Relaxed structures from a DFT study of Y on Al's site at the 1/2⟨110⟩ edge dislocation in Al (Fm-3m)

They can include metastable forms and reference structures, such as a clean host or a free molecule. Learned potentials proposed many of the starting structures, and made any amorphous part.

The defect in the dipole's cell (Al743Y), relaxed in PBEsol with the first 502 atoms held:
744
Lattice="44.2214 0 0 0.0733 27.8419 2.4589 0 0 9.8355" pbc="T T T"
Al 5.705 1.381 0.748
Al 17.616 1.38 0.744
Al 8.663 1.494 0.717
Al 11.652 1.538 0.703
Al 14.649 1.497 0.713
Al 26.454 0.918 0.82
Al 23.516 1.069 0.798
Al 2.763 1.239 0.775
Al 20.571 1.227 0.774
Al 23.913 7.932 0.781
Al 21.132 8.079 0.795
Al 18.395 8.247 0.841
Al 4.997 8.258 0.827
Al 7.69 8.405 0.917
Al 15.707 8.394 0.939
Al 10.361 8.413 1.019
Al 13.035 8.398 1.031
Al 7.086 3.719 1.524
Al 16.238 3.718 1.517
Al 10.112 3.793 1.476
Al 13.195 3.79 1.47
Al 25.085 3.265 1.61
Al 22.164 3.411 1.589
Al 4.118 3.578 1.564
Al 19.221 3.568 1.561
Al 25.406 10.202 1.598
Al 22.637 10.352 1.61
Al 3.505 10.539 1.625
Al 19.889 10.521 1.634
Al 28.343 17.11 1.567
Al 25.61 17.272 1.602
Al 22.864 17.443 1.628
Al 0.529 17.454 1.637
Al 3.306 17.599 1.646
Al 20.097 17.596 1.641
Al 6.101 17.719 1.649
Al 17.312 17.719 1.646
Al 8.904 17.8 1.65
Al 11.71 17.828 1.65
Al 14.514 17.8 1.649
Al 6.241 10.697 1.658
Al 17.155 10.689 1.668
Al 8.977 10.79 1.696
Al 11.7 10.8 1.716
Al 14.421 10.78 1.704
Al 11.655 6.036 2.095
Al 8.524 6.027 2.199
Al 14.783 6.018 2.173
Al 32.456 19.421 2.204
Al 35.13 19.397 2.23
Al 5.454 5.922 2.335
Al 17.883 5.912 2.322
Al 29.784 19.413 2.287
Al 37.802 19.424 2.337
Al 23.745 5.62 2.411
Al 20.845 5.761 2.386
Al 24.095 12.63 2.425
Al 21.346 12.799 2.448
Al 27.1 19.546 2.389
Al 40.5 19.578 2.42
Al 24.37 19.717 2.442
Al 1.468 26.739 2.443
Al 22.008 26.727 2.445
Al 4.394 26.88 2.424
Al 19.069 26.879 2.423
Al 7.321 27.003 2.404
Al 16.133 27.007 2.401
Al 4.802 12.976 2.467
Al 18.598 12.964 2.473
Al 7.563 13.094 2.491
Al 10.326 13.146 2.512
Al 13.083 13.143 2.515
Al 15.841 13.085 2.497
Al 43.249 19.729 2.456
Al 1.818 19.867 2.466
Al 21.592 19.866 2.459
Al 4.633 19.992 2.464
Al 18.784 19.995 2.46
Al 7.463 20.091 2.46
Al 10.297 20.148 2.455
Al 13.13 20.15 2.454
Al 15.961 20.096 2.456
Al 27.911 26.417 2.5
Al 24.955 26.569 2.469
Al 22.045 1.147 3.245
Al 4.233 1.311 3.221
Al 19.095 1.305 3.219
Al 7.181 1.444 3.191
Al 16.135 1.446 3.186
Al 10.153 1.526 3.166
Al 13.155 1.528 3.164
Al 22.517 8.003 3.244
Al 25.527 14.91 3.235
Al 24.986 0.992 3.268
Al 19.757 8.16 3.271
Al 6.349 8.34 3.325
Al 17.047 8.333 3.343
Al 22.78 15.08 3.26
Al 20.027 15.244 3.281
Al 3.373 15.255 3.282
Al 6.145 15.385 3.292
Al 17.263 15.379 3.293
Al 8.927 15.467 3.3
Al 11.709 15.494 3.305
Al 14.488 15.464 3.302
Al 26.151 21.96 3.344
Al 41.551 21.98 3.324
Al 0.233 22.114 3.297
Al 23.22 22.108 3.301
Al 3.112 22.243 3.283
Al 20.329 22.245 3.282
Al 5.983 22.359 3.272
Al 8.851 22.444 3.263
Al 14.583 22.448 3.261
Al 17.453 22.364 3.269
Al 11.717 22.477 3.258
Al 9.027 8.428 3.433
Al 38.572 21.845 3.403
Al 11.697 8.394 3.499
Al 14.37 8.41 3.452
Al 29.195 21.825 3.464
Al 32.335 21.783 3.596
Al 35.453 21.777 3.557
Al 11.652 3.796 3.923
Al 20.697 3.488 4.035
Al 17.735 3.647 4
Al 5.596 3.651 4.005
Al 8.59 3.769 3.958
Al 14.726 3.768 3.95
Al 29.711 17.058 4.007
Al 26.977 17.185 4.044
Al 23.627 3.337 4.059
Al 24.019 10.274 4.062
Al 21.261 10.434 4.079
Al 4.874 10.62 4.099
Al 18.521 10.609 4.109
Al 15.787 10.747 4.146
Al 7.609 10.757 4.136
Al 24.239 17.359 4.075
Al 43.371 17.377 4.088
Al 1.915 17.529 4.102
Al 21.483 17.522 4.095
Al 4.702 17.663 4.107
Al 18.706 17.662 4.103
Al 7.502 17.765 4.108
Al 10.307 17.821 4.109
Al 13.113 17.821 4.108
Al 15.914 17.766 4.107
Al 39.931 24.183 4.148
Al 24.828 24.307 4.126
Al 42.873 24.327 4.119
Al 1.567 24.467 4.101
Al 21.895 24.46 4.102
Al 4.472 24.598 4.084
Al 18.979 24.6 4.082
Al 7.372 24.71 4.068
Al 16.072 24.715 4.065
Al 10.271 24.779 4.057
Al 13.17 24.782 4.056
Al 10.341 10.801 4.169
Al 13.059 10.794 4.173
Al 30.812 24.04 4.214
Al 33.891 24.019 4.233
Al 27.795 24.149 4.164
Al 36.945 24.056 4.194
Al 10.096 6.039 4.586
Al 13.213 6.032 4.57
Al 6.968 5.985 4.738
Al 16.353 5.978 4.715
Al 31.12 19.407 4.694
Al 33.794 19.418 4.661
Al 36.464 19.389 4.739
Al 19.376 5.836 4.822
Al 3.973 5.853 4.828
Al 28.445 19.463 4.802
Al 39.144 19.496 4.844
Al 11.724 27.094 4.846
Al 25.187 5.554 4.878
Al 22.299 5.689 4.859
Al 25.473 12.552 4.875
Al 22.72 12.714 4.894
Al 3.424 12.899 4.914
Al 19.973 12.884 4.919
Al 6.181 13.042 4.938
Al 17.221 13.032 4.944
Al 25.742 19.634 4.881
Al 41.868 19.656 4.902
Al 0.419 19.799 4.922
Al 22.986 19.793 4.912
Al 3.223 19.931 4.925
Al 20.191 19.933 4.919
Al 6.047 20.046 4.921
Al 17.374 20.05 4.917
Al 8.88 20.126 4.916
Al 14.546 20.129 4.914
Al 11.713 20.156 4.913
Al 26.432 26.49 4.943
Al 23.481 26.648 4.915
Al 44.226 26.667 4.911
Al 2.931 26.811 4.892
Al 20.538 26.804 4.893
Al 5.857 26.946 4.872
Al 17.601 26.947 4.871
Al 8.787 27.05 4.854
Al 14.664 27.054 4.852
Al 8.945 13.128 4.961
Al 14.462 13.121 4.967
Al 11.705 13.151 4.976
Al 29.393 26.355 4.975
Al 8.663 1.494 5.635
Al 11.652 1.538 5.621
Al 14.649 1.497 5.631
Al 26.454 0.919 5.738
Al 23.516 1.069 5.716
Al 2.763 1.239 5.692
Al 20.571 1.227 5.692
Al 5.705 1.381 5.666
Al 17.616 1.38 5.662
Al 23.913 7.932 5.698
Al 21.132 8.079 5.712
Al 4.997 8.258 5.745
Al 26.903 14.833 5.681
Al 24.154 14.994 5.707
Al 1.99 15.178 5.734
Al 21.405 15.164 5.73
Al 4.758 15.325 5.746
Al 18.647 15.317 5.747
Al 1.674 22.179 5.749
Al 21.772 22.178 5.749
Al 4.548 22.304 5.736
Al 18.89 22.308 5.734
Al 7.418 22.407 5.726
Al 16.018 22.412 5.723
Al 10.284 22.468 5.719
Al 13.15 22.47 5.718
Al 18.395 8.247 5.759
Al 7.69 8.405 5.835
Al 7.536 15.433 5.756
Al 15.876 15.428 5.757
Al 10.318 15.488 5.762
Al 13.099 15.486 5.763
Al 27.652 21.885 5.85
Al 40.076 21.911 5.812
Al 24.678 22.036 5.776
Al 43.008 22.048 5.767
Al 10.361 8.413 5.937
Al 13.035 8.397 5.948
Al 15.707 8.394 5.856
Al 37.025 21.797 5.938
Al 30.769 21.792 6.005
Al 33.892 21.778 6.059
Al 7.086 3.719 6.442
Al 16.238 3.718 6.435
Al 10.112 3.792 6.393
Al 13.195 3.789 6.388
Al 25.085 3.265 6.528
Al 22.164 3.411 6.507
Al 4.118 3.578 6.481
Al 19.221 3.568 6.479
Al 25.406 10.202 6.516
Al 22.637 10.352 6.528
Al 3.505 10.539 6.543
Al 28.343 17.11 6.485
Al 25.61 17.272 6.52
Al 22.864 17.443 6.545
Al 20.435 24.532 6.55
Al 5.922 24.658 6.534
Al 17.525 24.662 6.532
Al 8.822 24.752 6.52
Al 11.72 24.79 6.514
Al 14.621 24.756 6.518
Al 19.889 10.521 6.552
Al 6.241 10.697 6.576
Al 17.155 10.689 6.586
Al 8.977 10.79 6.614
Al 11.7 10.8 6.634
Al 14.421 10.78 6.622
Al 0.529 17.454 6.555
Al 3.306 17.599 6.564
Al 20.097 17.596 6.559
Al 6.101 17.719 6.567
Al 17.312 17.719 6.564
Al 8.904 17.8 6.567
Al 11.71 17.828 6.567
Al 14.514 17.8 6.566
Al 29.296 24.082 6.648
Al 38.444 24.113 6.628
Al 26.307 24.227 6.601
Al 41.407 24.255 6.591
Al 0.112 24.398 6.568
Al 23.359 24.385 6.572
Al 3.02 24.534 6.551
Al 32.348 24.023 6.691
Al 35.428 24.026 6.677
Al 11.655 6.036 7.013
Al 8.525 6.027 7.116
Al 14.782 6.018 7.09
Al 32.456 19.421 7.122
Al 35.13 19.397 7.148
Al 17.883 5.912 7.24
Al 29.784 19.413 7.205
Al 23.745 5.62 7.328
Al 20.845 5.761 7.304
Al 5.454 5.922 7.253
Al 24.095 12.63 7.343
Al 37.801 19.424 7.254
Al 27.1 19.546 7.307
Al 40.499 19.578 7.338
Al 4.394 26.88 7.342
Al 19.069 26.879 7.341
Al 7.321 27.003 7.321
Al 16.133 27.007 7.319
Al 10.255 27.081 7.307
Al 13.195 27.084 7.307
Al 21.346 12.799 7.365
Al 4.802 12.976 7.385
Al 18.598 12.964 7.391
Al 7.563 13.094 7.408
Al 10.326 13.146 7.43
Al 13.083 13.143 7.433
Al 15.841 13.085 7.415
Al 24.37 19.717 7.36
Al 43.249 19.729 7.374
Al 1.818 19.867 7.383
Al 21.592 19.866 7.376
Al 4.633 19.992 7.382
Al 18.784 19.995 7.377
Al 7.463 20.091 7.377
Al 10.297 20.148 7.373
Al 13.13 20.15 7.372
Al 15.961 20.096 7.374
Al 27.911 26.417 7.418
Al 24.955 26.569 7.387
Al 1.468 26.739 7.361
Al 22.008 26.727 7.363
Al 4.233 1.311 8.139
Al 19.095 1.305 8.136
Al 7.181 1.444 8.108
Al 16.135 1.446 8.104
Al 10.153 1.526 8.083
Al 13.154 1.528 8.081
Al 24.986 0.992 8.185
Al 22.045 1.147 8.163
Al 22.518 8.003 8.161
Al 19.757 8.159 8.188
Al 6.349 8.34 8.242
Al 25.527 14.91 8.153
Al 22.78 15.08 8.178
Al 20.027 15.244 8.198
Al 3.373 15.255 8.199
Al 6.145 15.385 8.21
Al 17.263 15.379 8.211
Al 8.927 15.467 8.218
Al 11.709 15.494 8.223
Al 14.488 15.464 8.22
Al 41.551 21.98 8.242
Al 0.233 22.114 8.215
Al 23.22 22.108 8.219
Al 3.112 22.243 8.201
Al 20.329 22.245 8.2
Al 5.983 22.359 8.19
Al 8.851 22.444 8.18
Al 14.583 22.448 8.178
Al 17.453 22.364 8.187
Al 11.717 22.477 8.176
Al 17.047 8.334 8.26
Al 38.571 21.845 8.321
Al 26.151 21.96 8.262
Al 9.026 8.428 8.35
Al 11.697 8.394 8.416
Al 14.37 8.41 8.369
Al 29.195 21.825 8.382
Al 32.335 21.783 8.514
Al 35.454 21.777 8.475
Al 11.652 3.796 8.841
Al 17.735 3.647 8.917
Al 5.597 3.651 8.922
Al 8.59 3.769 8.875
Al 14.726 3.768 8.867
Al 29.711 17.058 8.924
Al 23.627 3.337 8.976
Al 20.697 3.488 8.953
Al 24.019 10.274 8.979
Al 21.261 10.434 8.996
Al 4.874 10.62 9.017
Al 18.522 10.609 9.026
Al 26.977 17.185 8.961
Al 24.239 17.359 8.993
Al 43.371 17.377 9.005
Al 1.915 17.529 9.019
Al 21.483 17.522 9.012
Al 4.702 17.663 9.024
Al 18.706 17.662 9.021
Al 7.502 17.765 9.025
Al 10.307 17.821 9.026
Al 13.113 17.821 9.025
Al 15.914 17.766 9.024
Al 24.828 24.307 9.044
Al 42.874 24.327 9.037
Al 1.567 24.467 9.018
Al 21.895 24.46 9.019
Al 4.472 24.598 9.001
Al 18.979 24.6 8.999
Al 7.372 24.71 8.985
Al 16.072 24.715 8.983
Al 10.271 24.779 8.975
Al 13.17 24.782 8.974
Al 15.787 10.747 9.063
Al 7.609 10.757 9.053
Al 10.341 10.801 9.086
Al 13.059 10.794 9.09
Al 30.812 24.04 9.132
Al 27.795 24.149 9.081
Al 36.945 24.057 9.111
Al 39.931 24.182 9.066
Al 33.891 24.019 9.151
Al 10.095 6.039 9.503
Al 13.213 6.032 9.488
Al 16.352 5.978 9.631
Al 31.12 19.407 9.612
Al 33.794 19.418 9.578
Al 19.376 5.836 9.739
Al 3.973 5.853 9.745
Al 6.968 5.985 9.654
Al 36.464 19.389 9.656
Al 28.445 19.463 9.719
Al 25.187 5.554 9.795
Al 22.299 5.689 9.777
Al 25.473 12.552 9.792
Al 22.72 12.714 9.812
Al 3.424 12.899 9.832
Al 19.973 12.884 9.837
Al 39.145 19.496 9.761
Al 25.742 19.634 9.798
Al 41.868 19.656 9.819
Al 0.419 19.799 9.839
Al 22.986 19.793 9.829
Al 3.223 19.932 9.842
Al 20.191 19.933 9.836
Al 6.047 20.046 9.838
Al 17.374 20.05 9.834
Al 8.88 20.126 9.833
Al 14.546 20.129 9.831
Al 11.713 20.156 9.83
Al 23.481 26.648 9.833
Al 44.226 26.667 9.828
Al 2.931 26.811 9.81
Al 20.538 26.804 9.81
Al 5.857 26.946 9.79
Al 17.601 26.948 9.788
Al 8.787 27.05 9.771
Al 11.724 27.094 9.764
Al 14.664 27.054 9.77
Al 6.181 13.042 9.855
Al 17.221 13.032 9.861
Al 8.945 13.128 9.878
Al 14.462 13.122 9.884
Al 11.705 13.151 9.893
Al 29.393 26.355 9.893
Al 26.432 26.49 9.86
Al 26.903 14.833 10.599
Al 24.154 14.994 10.624
Al 21.405 15.164 10.648
Al 7.418 22.407 10.643
Al 16.018 22.412 10.64
Al 10.284 22.468 10.636
Al 13.15 22.47 10.635
Al 1.99 15.178 10.651
Al 4.758 15.325 10.664
Al 18.647 15.317 10.664
Al 7.536 15.433 10.673
Al 15.876 15.428 10.674
Al 10.318 15.488 10.68
Al 13.099 15.486 10.681
Al 40.076 21.911 10.729
Al 24.677 22.036 10.693
Al 43.008 22.048 10.684
Al 1.674 22.179 10.666
Al 21.772 22.178 10.667
Al 4.548 22.304 10.654
Al 18.89 22.308 10.651
Al 27.652 21.885 10.767
Al 30.769 21.792 10.922
Al 37.025 21.797 10.855
Al 33.892 21.778 10.976
Al 17.525 24.662 11.449
Al 8.822 24.751 11.437
Al 11.72 24.79 11.431
Al 14.621 24.756 11.435
Al 38.444 24.113 11.545
Al 26.307 24.227 11.519
Al 41.407 24.255 11.508
Al 0.112 24.398 11.485
Al 23.359 24.385 11.489
Al 3.02 24.534 11.468
Al 20.435 24.532 11.468
Al 5.922 24.658 11.452
Al 32.348 24.023 11.608
Al 35.428 24.026 11.594
Al 29.296 24.082 11.565
Al 10.255 27.081 12.225
Al 13.195 27.084 12.224
Al 35.152 7.67 0.701
Al 38.105 7.741 0.699
Al 35.262 0.731 0.848
Al 29.382 0.79 0.841
Al 38.209 0.816 0.833
Al 41.143 0.939 0.81
Al 44.064 1.09 0.795
Al 29.532 7.712 0.786
Al 32.341 7.669 0.779
Al 26.716 7.807 0.78
Al 40.912 7.847 0.768
Al 43.705 7.968 0.775
Al 2.261 8.106 0.784
Al 32.318 0.713 0.85
Al 36.604 10.104 1.541
Al 31.075 17.034 1.532
Al 33.795 17.021 1.519
Al 36.521 17.035 1.543
Al 30.887 3.042 1.639
Al 33.774 3 1.64
Al 36.697 3.043 1.62
Al 27.987 3.138 1.627
Al 39.623 3.146 1.615
Al 42.511 3.29 1.603
Al 1.196 3.435 1.587
Al 30.977 10.022 1.585
Al 33.793 9.99 1.592
Al 28.186 10.088 1.592
Al 39.417 10.12 1.588
Al 42.215 10.249 1.588
Al 0.759 10.384 1.603
Al 39.258 17.142 1.582
Al 41.997 17.3 1.618
Al 32.328 5.323 2.443
Al 35.171 5.269 2.415
Al 38.159 5.335 2.401
Al 29.481 5.392 2.438
Al 26.618 5.492 2.426
Al 41.004 5.512 2.421
Al 43.858 5.652 2.41
Al 2.52 5.784 2.388
Al 32.392 12.338 2.385
Al 29.618 12.385 2.396
Al 35.175 12.363 2.384
Al 37.979 12.424 2.393
Al 26.852 12.485 2.409
Al 40.759 12.523 2.405
Al 43.52 12.666 2.423
Al 2.05 12.821 2.444
Al 30.877 26.305 2.528
Al 33.877 26.27 2.537
Al 36.865 26.326 2.524
Al 39.824 26.444 2.49
Al 42.765 26.59 2.461
Al 1.301 1.165 3.244
Al 30.928 7.681 3.244
Al 33.696 7.654 3.244
Y 36.63 7.694 3.233
Al 28.117 7.754 3.241
Al 39.561 7.79 3.235
Al 25.31 7.867 3.238
Al 42.32 7.904 3.232
Al 0.883 8.036 3.237
Al 31.036 14.693 3.185
Al 33.792 14.675 3.181
Al 36.556 14.703 3.196
Al 28.278 14.77 3.21
Al 39.325 14.799 3.22
Al 42.081 14.943 3.244
Al 30.852 0.746 3.308
Al 33.79 0.713 3.309
Al 27.919 0.85 3.289
Al 36.736 0.765 3.302
Al 39.677 0.877 3.28
Al 42.6 1.019 3.264
Al 3.638 8.179 3.26
Al 0.613 15.101 3.266
Al 2.653 3.505 4.035
Al 29.579 10.044 4.046
Al 32.363 10.011 4.047
Al 40.833 10.19 4.048
Al 32.436 17.025 3.979
Al 35.155 17.02 3.987
Al 37.89 17.077 4.022
Al 32.328 3.016 4.108
Al 35.23 3.007 4.107
Al 29.434 3.082 4.096
Al 38.163 3.084 4.094
Al 26.537 3.198 4.079
Al 41.066 3.223 4.078
Al 43.965 3.36 4.057
Al 26.791 10.141 4.054
Al 35.153 10.084 4.073
Al 38.049 10.139 4.07
Al 43.601 10.309 4.054
Al 2.137 10.461 4.072
Al 40.626 17.221 4.06
Al 30.908 5.349 4.902
Al 33.781 5.327 4.901
Al 36.661 5.298 4.936
Al 28.052 5.437 4.891
Al 39.539 5.466 4.882
Al 42.424 5.578 4.876
Al 1.071 5.718 4.859
Al 28.235 12.425 4.862
Al 31.009 12.355 4.853
Al 33.781 12.351 4.852
Al 36.578 12.387 4.87
Al 39.371 12.471 4.865
Al 42.136 12.59 4.876
Al 0.674 12.74 4.893
Al 41.297 26.516 4.935
Al 32.373 26.277 4.996
Al 35.376 26.293 4.988
Al 38.347 26.384 4.962
Al 32.411 14.684 5.64
Al 35.172 14.686 5.645
Al 41.14 0.944 5.734
Al 44.063 1.089 5.713
Al 29.532 7.712 5.7
Al 32.342 7.656 5.708
Al 26.716 7.806 5.7
Al 40.912 7.834 5.697
Al 43.705 7.968 5.689
Al 2.261 8.106 5.705
Al 29.655 14.725 5.656
Al 37.942 14.747 5.667
Al 40.705 14.869 5.691
Al 43.458 15.022 5.714
Al 32.32 0.717 5.772
Al 35.267 0.729 5.77
Al 29.382 0.79 5.76
Al 38.205 0.815 5.754
Al 35.159 7.664 5.774
Al 38.103 7.734 5.772
Al 31.076 17.035 6.449
Al 33.794 17.024 6.438
Al 27.984 3.136 6.548
Al 39.615 3.157 6.539
Al 42.517 3.29 6.526
Al 1.198 3.433 6.506
Al 30.982 10.014 6.508
Al 33.777 10.005 6.521
Al 36.603 10.027 6.5
Al 28.19 10.085 6.508
Al 39.424 10.128 6.519
Al 42.208 10.24 6.509
Al 0.755 10.382 6.519
Al 36.521 17.041 6.459
Al 39.258 17.143 6.5
Al 41.996 17.301 6.535
Al 30.878 3.041 6.563
Al 33.781 3.007 6.563
Al 36.696 3.043 6.561
Al 26.619 5.492 7.344
Al 40.989 5.518 7.335
Al 43.854 5.65 7.326
Al 2.518 5.784 7.304
Al 32.396 12.339 7.306
Al 35.185 12.349 7.318
Al 29.621 12.383 7.314
Al 37.969 12.412 7.324
Al 26.852 12.484 7.327
Al 40.754 12.521 7.325
Al 43.518 12.664 7.34
Al 32.341 5.33 7.359
Al 35.213 5.323 7.366
Al 29.485 5.391 7.356
Al 38.113 5.393 7.358
Al 2.051 12.821 7.362
Al 30.875 26.305 7.446
Al 36.865 26.331 7.438
Al 39.822 26.447 7.407
Al 42.765 26.592 7.38
Al 33.88 26.274 7.456
Al 42.299 7.901 8.149
Al 31.033 14.695 8.104
Al 33.794 14.673 8.098
Al 36.556 14.711 8.112
Al 28.276 14.772 8.127
Al 39.323 14.797 8.137
Al 30.848 0.743 8.226
Al 33.795 0.715 8.229
Al 27.917 0.849 8.208
Al 36.737 0.76 8.221
Al 39.67 0.879 8.2
Al 42.603 1.016 8.18
Al 1.304 1.164 8.162
Al 30.948 7.681 8.162
Al 33.761 7.659 8.158
Al 36.63 7.695 8.156
Al 28.125 7.755 8.159
Al 39.497 7.785 8.152
Al 25.312 7.867 8.156
Al 0.875 8.035 8.154
Al 3.636 8.179 8.178
Al 42.082 14.945 8.16
Al 0.615 15.101 8.183
Al 32.437 17.024 8.898
Al 35.155 17.022 8.902
Al 37.89 17.077 8.938
Al 32.332 3.015 9.022
Al 35.245 3.026 9.01
Al 29.437 3.084 9.015
Al 38.149 3.104 8.998
Al 26.537 3.198 8.996
Al 41.064 3.22 8.99
Al 43.963 3.362 8.974
Al 2.654 3.506 8.952
Al 29.582 10.045 8.966
Al 32.378 10.002 8.967
Al 35.187 10.026 8.955
Al 26.794 10.141 8.971
Al 38.018 10.091 8.955
Al 40.821 10.181 8.965
Al 43.597 10.311 8.971
Al 2.135 10.461 8.989
Al 40.625 17.219 8.978
Al 33.77 5.319 9.8
Al 28.056 5.439 9.81
Al 30.917 5.356 9.818
Al 36.662 5.379 9.823
Al 39.558 5.453 9.783
Al 42.417 5.586 9.789
Al 1.068 5.719 9.777
Al 33.783 12.338 9.767
Al 28.232 12.428 9.778
Al 31.003 12.354 9.766
Al 36.578 12.39 9.765
Al 39.37 12.464 9.78
Al 42.143 12.592 9.789
Al 0.677 12.743 9.809
Al 32.374 26.279 9.913
Al 35.376 26.291 9.91
Al 38.347 26.381 9.883
Al 41.295 26.518 9.852
Al 29.656 14.725 10.573
Al 32.413 14.678 10.555
Al 35.174 14.686 10.562
Al 37.94 14.747 10.583
Al 40.704 14.868 10.607
Al 43.458 15.023 10.631
